Relaxed crystal structures

Co3Ga2B3 (Cmcm), relaxed in r2SCAN:
{"group": "Cmcm", "cell": {"a": 2.854, "b": 37.998, "c": 2.988}, "sites": [["Co", "4c", 0, 0.4739, 0.25], ["Co", "4c", 0, 0.0679, 0.25], ["Co", "4c", 0, 0.878, 0.25], ["Ga", "4c", 0, 0.6635, 0.25], ["Ga", "4c", 0, 0.7278, 0.25], ["B", "4c", 0, 0.0137, 0.25], ["B", "4c", 0, 0.4199, 0.25], ["B", "4c", 0, 0.6055, 0.25]]}
